Relaxed point defects in GaAlBaSe4 (I222)

Each is one defect in a periodic cell, named by the atoms that it adds and removes. Nearby atoms may have rearranged, and its site needn't be the most stable one. Unless it was free, the lattice is the bulk crystal's, which may come from another functional.

Ba in place of one Se atom (Al8Ba9Ga8Se31, charge +2), relaxed in r2SCAN:
56
Lattice="0 0 -12.4457 -8.1452 8.0646 -6.2228 8.1452 8.0646 -6.2228" pbc="T T T"
Se -1.425 14.631 -23.281
Al -0.013 15.929 -21.918
Se 2.772 10.819 -20.209
Se -2.73 13.298 -20.203
Se -5.313 10.672 -20.108
Al -4.033 12.054 -18.639
Ba 0.021 12.066 -18.645
Al 4.066 12.07 -18.622
Ga -7.976 8.224 -18.271
Se 1.382 9.277 -17.143
Se 5.32 10.686 -17.125
Se -2.744 10.767 -17.07
Se 2.756 13.331 -17.057
Se -1.251 14.873 -17.088
Se -1.204 6.649 -16.978
Ga -3.998 12.147 -15.553
Ga -4.094 4.112 -15.503
Ba 4.125 7.978 -15.528
Ba -3.984 8.072 -15.478
Al 0.117 8.077 -15.516
Ga 4.035 11.975 -15.519
Al -0.012 16.076 -15.386
Ba 0.003 3.989 -14.871
Se -6.77 6.811 -14.026
Se -1.221 9.37 -14.018
Se -2.808 5.393 -13.878
Se 1.407 6.803 -13.93
Se 2.854 10.713 -13.857
Ga -8.08 8.104 -12.438
Ga 0.038 8.071 -12.403
Ba 0.026 12.118 -12.412
Se -2.838 10.665 -10.967
Se 2.847 5.372 -10.928
Se -1.323 6.769 -10.886
Se 1.293 9.37 -10.794
Ba 0.072 3.888 -10.066
Ba -4.081 7.975 -9.267
Al -0.04 8.06 -9.308
Ba 4.099 8.085 -9.272
Ga -4.005 11.951 -9.302
Se -1.147 1.335 -7.938
Se 2.669 2.748 -7.872
Se -2.635 5.21 -7.817
Se 1.265 6.628 -7.843
Se 5.317 5.333 -7.663
Se -1.32 9.264 -7.692
Se -6.801 6.853 -7.574
Se 6.842 9.272 -7.579
Al -3.96 4.011 -6.185
Ba 0.02 3.989 -6.197
Al 3.992 3.965 -6.208
Ga 0.034 7.944 -6.193
Se -5.261 5.398 -4.719
Se 2.692 5.194 -4.582
Se 1.263 1.338 -4.523
Se -2.652 2.788 -4.546

Ba in place of one Se atom (Al8Ba9Ga8Se31, charge +4), loosely relaxed in r2SCAN:
56
Lattice="0 0 -12.4457 -8.1452 8.0646 -6.2228 8.1452 8.0646 -6.2228" pbc="T T T"
Se -1.444 14.581 -23.321
Al -0.637 15.127 -21.181
Se -2.567 13.421 -20.316
Se -5.17 10.813 -20.184
Se 2.805 10.799 -20.185
Se 1.364 14.669 -20.084
Al -3.918 12.125 -18.656
Al 4.099 12.063 -18.607
Ba 0.1 11.973 -18.491
Se 1.377 9.238 -17.157
Se 5.391 10.686 -17.123
Se -2.716 10.788 -17.096
Se -1.295 14.837 -17.1
Se -1.199 6.618 -16.99
Se 2.814 13.324 -17.01
Ba 3.991 8.081 -15.566
Ga -3.969 12.185 -15.599
Ga -4.082 4.098 -15.486
Ba -3.991 8.037 -15.467
Al 0.099 8.062 -15.53
Ga 4.101 11.974 -15.501
Al -0.029 16.094 -15.542
Ba 0.051 4.073 -14.866
Se 6.944 9.222 -14.124
Se -1.249 9.355 -14.048
Se -2.789 5.391 -13.871
Se 1.415 6.83 -13.923
Se 1.272 14.854 -13.909
Se 2.911 10.714 -13.842
Ba 0.085 11.963 -12.486
Ga -8.057 8.076 -12.361
Ga 0.021 8.084 -12.415
Se 2.892 5.399 -11.004
Se -2.792 10.707 -11.03
Se -1.359 6.822 -10.9
Se 1.274 9.386 -10.808
Ba 0.055 4.073 -10.013
Ba 4.011 8.099 -9.39
Ga -3.926 12.041 -9.417
Ba -4.018 8.014 -9.283
Al -0.058 8.097 -9.309
Se 2.7 2.787 -7.926
Se 1.248 6.626 -7.877
Se -2.587 5.211 -7.797
Se 6.719 9.312 -7.763
Se 5.366 5.38 -7.709
Se -1.326 9.287 -7.682
Ga 7.668 7.677 -6.423
Al 4.026 4.002 -6.274
Al -3.917 4.017 -6.155
Ba 0.043 3.963 -6.209
Ga 0.014 7.924 -6.214
Se -5.271 5.372 -4.71
Se 2.736 5.253 -4.649
Se 1.325 1.341 -4.543
Se -2.607 2.793 -4.526

Ba in place of one Se atom (Al8Ba9Ga8Se31, charge -2), loosely relaxed in r2SCAN:
56
Lattice="0 0 -12.4457 -8.1452 8.0646 -6.2228 8.1452 8.0646 -6.2228" pbc="T T T"
Se -0.988 15.024 -23.119
Se 2.727 10.822 -20.289
Se -5.045 10.295 -20.212
Se -2.797 13.223 -20.128
Al 4.048 12.043 -18.71
Al -4.161 11.855 -18.618
Ba -0.08 12.027 -18.636
Se 1.378 9.307 -17.27
Se 5.275 10.635 -17.199
Se 2.734 13.234 -17.09
Se -1.297 6.759 -17.046
Se -2.777 10.852 -16.989
Se -1.281 14.74 -17.015
Ga -4.067 4.074 -15.578
Ba 4.313 7.889 -15.588
Al 0.022 8.224 -15.637
Ga 4.037 11.919 -15.56
Al -7.619 8.162 -15.479
Ba -4.141 8.248 -15.435
Ba 0.317 3.872 -14.271
Se 1.391 7.001 -14.152
Se -2.786 5.346 -13.954
Se -1.254 9.464 -14.032
Se 2.796 10.71 -13.914
Se -6.681 6.661 -13.696
Ga 0.035 8.083 -12.497
Ga -8.08 8.01 -12.307
Ba -0.017 12.35 -12.335
Ga 0.278 0.709 -12.124
Se 2.099 4.946 -11.677
Se -1.248 6.672 -10.983
Se -2.749 10.626 -10.992
Se 1.288 9.351 -10.857
Ba 0.135 3.46 -9.885
Ba -4.056 7.829 -9.481
Ga 4.042 4.658 -9.354
Al -0.014 7.978 -9.397
Ba 4.049 7.935 -9.327
Ga -3.911 11.802 -9.268
Al 8.039 7.993 -9.125
Se -2.634 5.163 -7.863
Se 1.239 6.582 -7.862
Se 6.548 9.297 -7.865
Se -1.319 9.237 -7.845
Se -1.188 1.283 -7.66
Se 2.699 2.881 -7.74
Se -6.789 6.946 -7.6
Se 5.399 5.632 -7.139
Ga -0.017 7.957 -6.279
Al -4.005 4.002 -6.242
Al 4.044 4.038 -6.147
Ba 0.034 3.958 -6.018
Se -2.75 2.73 -4.653
Se -5.241 5.425 -4.748
Se 1.242 1.296 -4.433
Se 2.682 5.089 -4.389

Ba in place of one Se atom (Al8Ba9Ga8Se31, charge -4), loosely relaxed in r2SCAN:
56
Lattice="0 0 -12.4457 -8.1452 8.0646 -6.2228 8.1452 8.0646 -6.2228" pbc="T T T"
Se -0.904 14.863 -23.031
Se 2.741 10.873 -20.318
Se -2.873 12.922 -20.181
Se -4.833 9.433 -18.882
Ba -0.046 12.137 -18.703
Al -4.011 11.608 -18.465
Se 1.376 9.306 -17.284
Se -1.367 6.83 -17.18
Se 5.235 10.583 -17.215
Se -2.48 11.228 -16.666
Ba 4.323 7.596 -15.753
Ba -4.149 8.465 -15.793
Al 0.014 8.147 -15.693
Ga 4.005 11.928 -15.625
Al -7.624 8.192 -15.505
Ba 0.831 3.507 -14.248
Se 1.327 6.846 -14.207
Se -1.26 9.36 -14.082
Se -2.651 5.278 -14.047
Se 2.719 10.729 -14.01
Se 1.185 14.909 -13.916
Se -6.601 6.789 -13.709
Ga 0.002 7.978 -12.555
Al -4.008 4.005 -12.548
Al 4.05 12.064 -12.534
Ga -8.088 8.077 -12.366
Ba -0.162 12.279 -12.416
Ga 0.315 0.673 -12.086
Se 2.253 4.87 -11.667
Se -2.798 10.601 -11.172
Se -1.304 6.673 -10.973
Se 1.295 9.305 -10.968
Se 5.323 10.766 -10.992
Se -5.306 5.264 -10.949
Se 6.791 6.76 -10.914
Ba 0.104 3.491 -9.958
Al -0.019 8.004 -9.462
Ga 3.965 4.836 -9.29
Ba -4.149 8.038 -9.256
Ba 4.025 8.03 -9.319
Al 7.953 7.997 -9.199
Ga -4.264 11.389 -9.246
Se 6.543 9.393 -7.97
Se -2.69 5.17 -7.898
Se 1.223 6.626 -7.917
Se -1.245 9.357 -7.935
Se 2.655 2.968 -7.828
Se -1.22 1.3 -7.734
Se 5.258 5.821 -6.988
Ga -0.021 8.026 -6.349
Ba -0.036 4.002 -6.053
Al 3.966 4.081 -6.127
Se -5.294 5.395 -4.774
Se 2.5 5.111 -4.501
Se 1.242 1.319 -4.448
Ga -4.021 4.088 -3.187

Ba in place of one Se atom (Al8Ba9Ga8Se31, charge +3, atomic moments summing to 0.5 μB), relaxed in r2SCAN:
56
Lattice="0 0 -12.4457 -8.1452 8.0646 -6.2228 8.1452 8.0646 -6.2228" pbc="T T T"
Se -1.348 14.759 -23.4
Al -0.638 15.161 -21.232
Se -2.589 13.407 -20.31
Se -5.19 10.8 -20.183
Se 2.778 10.804 -20.219
Se 1.331 14.676 -20.073
Al -3.943 12.128 -18.662
Al 4.078 12.059 -18.643
Ba 0.075 11.972 -18.508
Se 1.357 9.223 -17.177
Se 5.344 10.671 -17.151
Se -2.74 10.774 -17.107
Se 2.796 13.328 -17.054
Se -1.219 6.605 -17.007
Se -1.271 14.791 -17.012
Ba 4 8.05 -15.611
Ga -3.992 12.162 -15.591
Ga -4.089 4.086 -15.525
Ba -4.019 8.03 -15.491
Al 0.08 8.045 -15.542
Ga 4.07 11.973 -15.537
Al -0.02 16.066 -15.412
Ba 0.02 4.008 -14.906
Se -1.249 9.355 -14.057
Se 1.396 6.802 -13.951
Se 6.884 9.202 -14.049
Se -2.802 5.381 -13.906
Se 2.859 10.721 -13.887
Ba 0.056 12.084 -12.49
Ga 0.025 8.079 -12.431
Ga 0.094 0.186 -12.251
Ga -8.096 8.041 -12.308
Se 2.877 5.397 -10.989
Se -2.79 10.701 -11.028
Se -1.336 6.781 -10.917
Se 1.275 9.382 -10.826
Ba 0.061 3.944 -10.067
Ga -3.932 12.029 -9.41
Ba -4.045 7.99 -9.284
Al -0.047 8.069 -9.336
Ba 4.055 8.092 -9.325
Se 2.675 2.746 -7.926
Se 1.245 6.601 -7.888
Se -2.601 5.185 -7.825
Se 5.33 5.347 -7.709
Se -1.319 9.266 -7.71
Se 6.768 9.297 -7.697
Se -6.777 6.86 -7.621
Al 4.007 3.971 -6.274
Ba 0.027 3.936 -6.229
Al -3.947 3.997 -6.197
Ga 0.002 7.896 -6.233
Se 2.715 5.222 -4.653
Se -5.267 5.375 -4.737
Se -2.644 2.771 -4.57
Se 1.284 1.328 -4.517

Ba in place of one Se atom (Al8Ba9Ga8Se31, charge +1, atomic moments summing to 0.4 μB), relaxed in r2SCAN:
56
Lattice="0 0 -12.4457 -8.1452 8.0646 -6.2228 8.1452 8.0646 -6.2228" pbc="T T T"
Se -1.248 14.828 -23.274
Se 2.752 10.813 -20.225
Se -2.72 13.295 -20.186
Se -5.315 10.675 -20.098
Al -4.026 12.049 -18.624
Ba 0.016 12.052 -18.626
Al 4.051 12.063 -18.641
Se 1.378 9.285 -17.102
Se 5.28 10.675 -17.134
Se -2.748 10.751 -17.05
Se 2.75 13.329 -17.072
Se -1.283 14.842 -17.092
Se -1.206 6.653 -16.974
Al -7.917 7.93 -15.616
Ga -4.101 4.096 -15.524
Ba 4.191 7.971 -15.522
Ba -4.069 8.051 -15.459
Al 0.101 8.072 -15.491
Ga 4.026 11.99 -15.528
Ga -3.986 12.137 -15.521
Ba -0.011 3.956 -14.91
Se -1.253 9.34 -13.983
Se -2.808 5.372 -13.898
Se -6.743 6.707 -13.854
Se 1.404 6.788 -13.928
Se 2.818 10.734 -13.876
Ga 0.006 8.017 -12.382
Ga -8.083 8.079 -12.401
Ba 0.014 12.211 -12.402
Ga 0.235 0.493 -12.127
Se 2.846 5.343 -10.902
Se -2.816 10.685 -10.944
Se -1.264 6.648 -10.85
Se 1.245 9.365 -10.799
Ba 0.215 3.501 -10.225
Ba -4.104 7.965 -9.291
Al -0.03 8.006 -9.297
Ba 4.07 8.092 -9.333
Ga -4.007 11.955 -9.28
Al 8.076 8.03 -9.186
Se -1.134 1.318 -7.877
Se 2.695 2.732 -7.831
Se -2.675 5.239 -7.823
Se 1.309 6.654 -7.802
Se 6.668 9.3 -7.764
Se -1.317 9.24 -7.696
Se 5.308 5.355 -7.64
Se -6.819 6.935 -7.612
Ba -0.008 4.01 -6.285
Al -4 4.046 -6.209
Al 3.999 3.974 -6.181
Ga 0.053 7.953 -6.176
Se -5.298 5.403 -4.709
Se -2.688 2.806 -4.607
Se 2.688 5.194 -4.564
Se 1.239 1.365 -4.524

Ba in place of one Se atom (Al8Ba9Ga8Se31, charge -1, atomic moments summing to 0.4 μB), relaxed in r2SCAN:
56
Lattice="0 0 -12.4457 -8.1452 8.0646 -6.2228 8.1452 8.0646 -6.2228" pbc="T T T"
Se -1.076 14.837 -23.1
Se -5.089 10.287 -20.254
Se 2.742 10.845 -20.276
Se -2.843 13.223 -20.125
Al 4.064 12.062 -18.695
Al -4.201 11.825 -18.645
Ba -0.107 12.047 -18.638
Se 1.369 9.333 -17.274
Se 5.28 10.639 -17.184
Se 2.732 13.24 -17.083
Se -1.275 6.749 -17.02
Se -2.808 10.878 -16.997
Se -1.266 14.799 -16.996
Ga -4.053 4.103 -15.559
Ba 4.25 7.889 -15.608
Al 0.036 8.246 -15.629
Ba -4.122 8.262 -15.479
Ga 4.03 11.92 -15.546
Al -7.837 8.007 -15.442
Al -0.032 16.067 -15.327
Ba 0.333 3.986 -14.422
Se 1.419 7.047 -14.139
Se -1.271 9.457 -14.028
Se -2.781 5.38 -13.938
Se 2.826 10.691 -13.892
Se -6.672 6.725 -13.724
Ga 0.05 8.106 -12.484
Ba -0.002 12.258 -12.375
Ga -8.074 8.055 -12.289
Ga 0.356 0.486 -12.039
Se 2.006 4.857 -11.747
Se -1.245 6.704 -10.975
Se -2.769 10.615 -11.016
Se 1.32 9.348 -10.839
Ba 0.033 3.642 -9.843
Ba -4.032 7.829 -9.473
Ga 3.978 4.702 -9.413
Al -0.005 8.005 -9.381
Ga -3.918 11.8 -9.289
Ba 4.122 7.996 -9.187
Se 1.247 6.6 -7.85
Se 2.664 2.892 -7.807
Se -2.632 5.161 -7.846
Se -1.33 9.246 -7.831
Se -1.189 1.268 -7.722
Se 6.738 9.315 -7.706
Se -6.756 6.866 -7.602
Se 5.429 5.563 -7.232
Ga -0.026 7.966 -6.268
Al -3.985 3.987 -6.217
Al 4.047 4.012 -6.201
Ba 0.047 3.973 -6.035
Se -5.234 5.42 -4.745
Se -2.707 2.74 -4.61
Se 1.273 1.316 -4.442
Se 2.699 5.096 -4.447

Ba in place of one Se atom (Al8Ba9Ga8Se31, charge -3, atomic moments summing to 0.4 μB), loosely relaxed in r2SCAN:
56
Lattice="0 0 -12.4457 -8.1452 8.0646 -6.2228 8.1452 8.0646 -6.2228" pbc="T T T"
Se -1.003 14.734 -23.03
Se 2.751 10.879 -20.309
Se -2.895 12.95 -20.173
Se -4.89 9.468 -18.892
Ba -0.055 12.144 -18.718
Al -4.018 11.626 -18.468
Se 1.373 9.304 -17.297
Se -1.368 6.824 -17.183
Se 5.254 10.603 -17.21
Se -2.474 11.217 -16.689
Ba 4.24 7.617 -15.762
Ba -4.118 8.469 -15.826
Al 0.019 8.142 -15.702
Ga 3.997 11.933 -15.626
Al -7.823 8.056 -15.487
Ba 0.901 3.562 -14.276
Se 1.331 6.854 -14.205
Se -2.651 5.296 -14.05
Se -1.264 9.351 -14.096
Se 2.741 10.705 -14.011
Se 1.207 14.874 -13.877
Se -6.584 6.857 -13.768
Ga 0.009 7.991 -12.555
Al -3.998 4.022 -12.545
Al 4.059 12.037 -12.519
Ba -0.161 12.209 -12.461
Ga -8.062 8.112 -12.354
Ga 0.308 0.522 -12.049
Se 2.232 4.874 -11.648
Se -2.805 10.582 -11.202
Se -5.315 5.275 -10.954
Se -1.325 6.706 -10.977
Se 1.312 9.301 -10.965
Se 5.343 10.755 -10.957
Se 6.821 6.798 -10.904
Ba 0.034 3.7 -9.919
Al -0.02 8.021 -9.463
Ga 3.979 4.839 -9.325
Ga -4.231 11.393 -9.262
Ba -4.134 8.042 -9.244
Ba 4.063 8.044 -9.241
Al 8.015 7.994 -9.179
Se 2.628 2.972 -7.876
Se -2.694 5.16 -7.887
Se 1.212 6.62 -7.926
Se -1.25 9.365 -7.93
Se -1.198 1.302 -7.788
Se 6.677 9.377 -7.832
Se 5.264 5.791 -7.016
Ga -0.03 8.022 -6.355
Al 3.96 4.057 -6.158
Ba -0.027 4.012 -6.017
Se -5.294 5.386 -4.782
Se 2.509 5.103 -4.523
Se 1.272 1.33 -4.442
Ga -4.024 4.105 -3.178

Ga in place of one Se atom (Al8Ba8Ga9Se31, charge +1), relaxed in r2SCAN:
56
Lattice="0 0 -12.4457 -8.1452 8.0646 -6.2228 8.1452 8.0646 -6.2228" pbc="T T T"
Se -1.473 14.627 -23.36
Al -0.054 15.791 -21.911
Se 1.375 14.766 -20.29
Se -5.385 10.767 -20.238
Se 2.8 10.774 -20.188
Se -2.773 13.374 -20.23
Al -4.087 12.076 -18.711
Ba -0.001 12.066 -18.666
Se -2.809 10.734 -17.178
Se -1.276 6.783 -17.095
Se 1.329 9.379 -17.129
Se -1.203 14.867 -17.079
Ba -4.003 8.032 -15.554
Al 0.033 8.104 -15.574
Ba 4.069 8.061 -15.62
Ga -4.086 12.067 -15.63
Se -5.439 10.726 -14.08
Se -2.805 5.365 -13.991
Se 1.362 6.841 -14.033
Se -1.29 9.382 -14.041
Se 2.82 10.769 -13.982
Se -2.812 13.337 -14.039
Ba -0.006 4.152 -12.732
Ba 0.021 12.103 -12.506
Al -4.056 4.031 -12.434
Ga -7.985 8.03 -12.431
Ga 0.017 8.098 -12.447
Ga 0.061 0.149 -12.109
Se 2.749 5.312 -10.957
Se -2.814 10.743 -10.974
Se -2.706 2.742 -10.902
Se -5.357 5.309 -10.885
Se -1.273 6.747 -10.912
Se 1.315 9.382 -10.863
Se 5.394 10.785 -10.878
Se -6.803 9.376 -10.831
Ga 0.385 2.658 -9.691
Al 0.017 8.038 -9.353
Ga -4.059 12.063 -9.371
Ga -4.029 4.021 -9.315
Ba -4.038 8.03 -9.307
Ba 4.085 8.053 -9.338
Ga 4.057 12.084 -9.33
Al -8.099 8.1 -9.21
Se -1.144 1.238 -7.925
Se 1.308 6.725 -7.808
Se -1.283 9.351 -7.819
Se -2.716 5.308 -7.741
Se -6.788 6.914 -7.576
Al 4.035 4.005 -6.26
Ga 0.03 8.059 -6.25
Al -4.047 4.021 -6.216
Ba -0.011 4.065 -6.103
Se -5.359 5.338 -4.689
Se 2.761 5.309 -4.714
Se -1.287 1.281 -1.43

Ga in place of one Se atom (Al8Ba8Ga9Se31, charge +3), relaxed in r2SCAN:
56
Lattice="0 0 -12.4457 -8.1452 8.0646 -6.2228 8.1452 8.0646 -6.2228" pbc="T T T"
Al -0.83 14.897 -21.141
Se -5.249 10.901 -20.272
Se -2.661 13.472 -20.304
Se 1.31 14.606 -20.222
Se 2.864 10.789 -20.148
Ga 7.973 8.192 -18.626
Al -3.993 12.091 -18.65
Ba 0.09 12.001 -18.473
Se 6.658 6.726 -17.192
Se -2.741 10.762 -17.155
Se -1.301 6.804 -17.123
Se 1.316 9.371 -17.116
Se -1.16 14.892 -17.044
Al -0.009 8.1 -15.58
Ba 3.88 8.139 -15.628
Ga -4.039 12.117 -15.612
Ga -4.034 4.029 -15.538
Ba -4.013 8.067 -15.525
Se 6.857 9.119 -14.116
Se -2.725 13.404 -14.06
Se -2.727 5.391 -13.991
Se 1.342 6.845 -14.046
Se -1.292 9.403 -14.038
Se 2.836 10.822 -13.942
Ba 0.084 4.227 -12.678
Al -4.052 12.099 -12.555
Al -3.998 4.09 -12.467
Ba 0.069 12.096 -12.53
Ga 0.032 8.135 -12.449
Ga -7.858 7.98 -12.347
Se 2.835 5.361 -10.989
Se -2.721 10.819 -11.006
Se -5.255 5.332 -10.864
Se -1.23 6.776 -10.897
Se -6.706 9.422 -10.864
Se 1.348 9.422 -10.888
Se -2.661 2.769 -10.821
Ga -0.449 1.542 -10.219
Ga -4.007 12.132 -9.488
Al 0.064 8.096 -9.357
Ba 4.071 8.088 -9.374
Ba -3.913 8.103 -9.317
Ga -4.01 4.094 -9.218
Se 2.734 2.749 -7.874
Se 1.339 6.774 -7.812
Se -1.226 9.436 -7.833
Se -2.696 5.371 -7.69
Se -6.771 7.04 -7.555
Ga 0.016 8.077 -6.269
Al -4.016 4.063 -6.161
Ba 0.045 4.116 -6.166
Se 2.824 5.373 -4.778
Se -2.694 2.748 -4.652
Se -5.351 5.347 -4.639
Al 0.088 0.129 -3.046
Se -1.328 1.429 -1.579

Ga in place of one Se atom (Al8Ba8Ga9Se31, charge -1), relaxed in r2SCAN:
56
Lattice="0 0 -12.4457 -8.1452 8.0646 -6.2228 8.1452 8.0646 -6.2228" pbc="T T T"
Se -1.377 14.725 -23.33
Se -5.407 10.769 -20.225
Se 2.741 10.777 -20.223
Se -2.8 13.339 -20.151
Se 1.363 14.594 -20.128
Al 4.044 12.065 -18.671
Ba -0.05 12.053 -18.593
Se -1.292 6.745 -17.068
Se 1.343 9.325 -17.115
Se -2.804 10.761 -17.098
Se 5.383 10.792 -17.141
Se 2.759 13.368 -17.116
Al -7.85 7.778 -15.721
Al 0.03 8.066 -15.558
Ga 4.081 12.081 -15.562
Ba 4.209 8.038 -15.525
Ba -4.081 8.045 -15.397
Se -2.8 5.304 -13.989
Se 1.342 6.808 -13.996
Se -1.266 9.401 -14.039
Se 2.769 10.786 -13.996
Ba -0.016 4.041 -12.588
Ga -8.072 8.017 -12.507
Ba -0.007 12.219 -12.497
Al 4.008 3.969 -12.411
Ga 0.002 8.099 -12.443
Ga -0.165 0.355 -12.265
Se 5.35 10.793 -10.951
Se 2.753 5.356 -10.914
Se -1.319 6.776 -10.904
Se 6.854 6.794 -10.899
Se 1.258 9.411 -10.851
Se -2.766 10.777 -10.913
Ga 1.54 1.576 -10.808
Ba 4.041 8.057 -9.386
Ga 4.047 12.072 -9.355
Ga 4.023 4.025 -9.335
Ba -4.134 8.051 -9.313
Al -0.03 8.06 -9.339
Ga -4.069 12.069 -9.332
Se -1.025 1.253 -8.005
Se 6.642 9.425 -7.925
Se -2.764 5.335 -7.773
Se 5.336 5.342 -7.778
Se 1.275 6.739 -7.813
Se -1.331 9.333 -7.775
Se 2.76 2.736 -7.73
Se -6.889 6.989 -7.649
Al -4.088 4.047 -6.245
Ba -0.004 3.989 -6.244
Al 4.075 4.047 -6.201
Ga -0.004 8.03 -6.218
Se 1.296 1.293 -4.657
Se 2.764 5.336 -4.662
Se -5.367 5.355 -4.693
Al -0.055 0.057 -3.069

Ga in place of one Se atom (Al8Ba8Ga9Se31, charge -3), loosely relaxed in r2SCAN:
56
Lattice="0 0 -12.4457 -8.1452 8.0646 -6.2228 8.1452 8.0646 -6.2228" pbc="T T T"
Se -1.271 14.864 -23.303
Se 2.723 10.783 -20.238
Se 1.28 14.736 -20.161
Se -5.366 10.675 -20.101
Ba -0.037 12.12 -18.665
Al 4.027 12.075 -18.687
Ga -0.024 16.062 -18.653
Al -4.122 12 -18.559
Se 2.734 13.388 -17.152
Se -1.284 6.74 -17.079
Se 1.333 9.336 -17.114
Se 5.315 10.779 -17.149
Se -2.686 10.851 -17.019
Se -1.312 14.775 -17.049
Al -7.949 8.19 -15.669
Ba 4.222 7.987 -15.564
Ba -4.169 8.118 -15.588
Al 0.018 8.071 -15.555
Ga 4.027 12.083 -15.586
Se -2.829 5.337 -13.986
Se 1.327 6.802 -13.999
Se 6.825 9.303 -13.959
Se -1.279 9.402 -14.038
Se 2.739 10.788 -14
Se 5.313 5.268 -13.893
Se -5.363 10.802 -13.905
Ba -0.026 3.958 -12.507
Ga -0.003 8.106 -12.452
Al 4.046 12.097 -12.475
Ba -0.032 12.299 -12.439
Ga 0.346 0.359 -12.203
Se 5.355 10.794 -10.956
Se 2.811 5.421 -10.896
Se -1.318 6.79 -10.897
Se 1.269 9.414 -10.859
Se -2.734 10.787 -10.896
Ga 1.529 1.845 -10.65
Ga 4.062 12.084 -9.359
Ga 4.004 4.041 -9.301
Ba -4.155 8.05 -9.337
Al -0.02 8.073 -9.345
Ba 4.12 8.09 -9.333
Al 8.11 8.052 -9.263
Ga -4.109 12.009 -9.271
Se 6.748 9.371 -7.88
Se -2.786 5.325 -7.792
Se -6.81 6.758 -7.85
Se 1.285 6.752 -7.819
Se -1.324 9.338 -7.779
Se 5.309 5.373 -7.714
Ba -0.012 3.956 -6.318
Al 4.076 4.051 -6.15
Ga 0.003 8.034 -6.22
Se -5.365 5.349 -4.701
Se 1.263 1.287 -4.634
Se 2.723 5.302 -4.626

Ga in place of one Se atom (Al8Ba8Ga9Se31, charge +2, atomic moments summing to 0.5 μB), relaxed in r2SCAN:
56
Lattice="0 0 -12.4457 -8.1452 8.0646 -6.2228 8.1452 8.0646 -6.2228" pbc="T T T"
Al -0.802 14.945 -21.215
Se -5.253 10.898 -20.267
Se -2.648 13.459 -20.314
Se 2.851 10.794 -20.166
Se 1.297 14.616 -20.205
Al -3.99 12.117 -18.669
Ba 0.081 12.009 -18.499
Se 6.677 6.657 -17.219
Se -2.761 10.762 -17.164
Se -1.289 6.781 -17.116
Se 1.31 9.36 -17.127
Se -1.171 14.848 -17.004
Ba 3.939 8.129 -15.697
Al 0.002 8.089 -15.579
Ba -4.02 8.044 -15.531
Se 6.857 9.1 -14.106
Se -2.762 13.382 -14.058
Se -2.748 5.391 -13.995
Se 1.367 6.855 -14.046
Se -1.29 9.396 -14.048
Se 2.837 10.81 -13.976
Ba 0.061 4.208 -12.704
Al -3.998 4.069 -12.453
Ga 0.035 8.131 -12.454
Al -4.064 12.073 -12.543
Ba 0.063 12.134 -12.547
Ga -7.945 7.986 -12.344
Ga -0.095 0.254 -12.211
Se 2.825 5.37 -10.998
Se -2.74 10.78 -11.007
Se -2.666 2.749 -10.866
Se -5.278 5.327 -10.874
Se -1.244 6.778 -10.911
Se 1.335 9.425 -10.885
Se -6.762 9.403 -10.847
Ga -0.074 1.994 -10.032
Ga -3.995 12.119 -9.479
Ga 4.078 4.046 -9.401
Al 0.046 8.089 -9.364
Ba 4.087 8.09 -9.358
Ga -3.991 4.062 -9.275
Ba -3.979 8.073 -9.302
Se 2.73 2.716 -7.876
Se 1.326 6.767 -7.821
Se -1.253 9.41 -7.831
Se -2.69 5.348 -7.724
Se -6.778 7.063 -7.518
Ga 0.005 8.062 -6.272
Al -4.022 4.053 -6.196
Ba 0.03 4.073 -6.199
Se 2.801 5.338 -4.772
Se -2.711 2.74 -4.675
Se -5.343 5.344 -4.661
Ga -4.034 4.026 -3.107
Al 0.06 0.105 -2.986
Se -1.345 1.398 -1.539

Ga in place of one Se atom (Al8Ba8Ga9Se31, charge -2, atomic moments summing to 0.4 μB), relaxed in r2SCAN:
56
Lattice="0 0 -12.4457 -8.1452 8.0646 -6.2228 8.1452 8.0646 -6.2228" pbc="T T T"
Se -1.296 14.839 -23.33
Se -5.391 10.731 -20.207
Se 2.743 10.778 -20.231
Se 1.299 14.682 -20.159
Se -2.822 13.326 -20.138
Al 4.054 12.067 -18.686
Ga -0.001 16.068 -18.692
Al -4.141 11.994 -18.605
Ba -0.037 12.092 -18.636
Se -1.292 6.742 -17.076
Se 1.334 9.328 -17.114
Se -2.732 10.813 -17.066
Se 5.362 10.781 -17.143
Se 2.758 13.372 -17.148
Se -1.332 14.802 -17.104
Al -7.906 8.062 -15.679
Ba 4.214 8.005 -15.551
Al 0.024 8.061 -15.555
Ga 4.054 12.075 -15.575
Ba -4.148 8.085 -15.511
Se -2.794 5.31 -13.999
Se 1.325 6.787 -13.995
Se -1.28 9.391 -14.04
Se 2.75 10.78 -14.003
Se 1.282 14.852 -14.049
Ba 0.007 3.968 -12.501
Al 4.047 12.095 -12.476
Ba -0.028 12.249 -12.452
Ga -0.001 8.098 -12.449
Ga 0.138 0.317 -12.321
Se 5.348 10.788 -10.956
Se 2.787 5.386 -10.912
Se -1.318 6.776 -10.902
Se 1.265 9.405 -10.854
Se -2.757 10.779 -10.912
Ga 1.599 1.662 -10.801
Ba 4.079 8.069 -9.356
Ga 4.058 12.075 -9.36
Ga 4.021 4.033 -9.322
Ba -4.151 8.043 -9.326
Al -0.029 8.063 -9.342
Al 8.088 8.055 -9.31
Ga -4.085 12.05 -9.318
Se 6.715 9.375 -7.912
Se -1.233 1.252 -7.826
Se -2.779 5.325 -7.784
Se 1.276 6.742 -7.816
Se -1.329 9.334 -7.777
Se 2.762 2.741 -7.718
Se 5.328 5.355 -7.748
Ba -0.011 3.966 -6.264
Al 4.072 4.044 -6.189
Ga -0.003 8.03 -6.219
Se 1.273 1.274 -4.655
Se -5.369 5.342 -4.701
Se 2.749 5.322 -4.656
